Relaxed surfaces of ScAlB4 (P6/mmm)

Miller indices refer to the conventional cell with roughly a = 3.1 Å, c = 6.7 Å. A slab's termination, or an adsorbate's site, needn't be the most stable one. Unless it was free, the lattice is the bulk crystal's, which may come from another functional.

A (0001) slab with Al beyond the crystal's formula (Al3B8Sc2), relaxed in r2SCAN+rVV10:
13
Lattice="3.0572 0 0 -1.5286 2.6476 0 0 0 28.4446" pbc="T T F"
Al 0 0 7.464
B 1.529 0.883 9.061
B 0 1.765 9.061
Sc 0 0 10.835
B 1.529 0.883 12.63
B 0 1.765 12.63
Al 0 0 14.222
B 1.529 0.883 15.815
B 0 1.765 15.815
Sc 0 0 17.61
B 1.529 0.883 19.383
B 0 1.765 19.383
Al 0 0 20.98
